Relaxed crystal structures

InSb2Se (P4/mmm), relaxed in r2SCAN+rVV10:
{"group": "P4/mmm", "cell": {"a": 4.279, "c": 5.887}, "sites": [["In", "1a", 0, 0, 0], ["Sb", "1b", 0, 0, 0.5], ["Sb", "1d", 0.5, 0.5, 0.5], ["Se", "1c", 0.5, 0.5, 0]]}

InSb2Se (P4/mmm), relaxed in PBEsol:
{"group": "P4/mmm", "cell": {"a": 4.263, "c": 5.867}, "sites": [["In", "1a", 0, 0, 0], ["Sb", "1b", 0, 0, 0.5], ["Sb", "1d", 0.5, 0.5, 0.5], ["Se", "1c", 0.5, 0.5, 0]]}
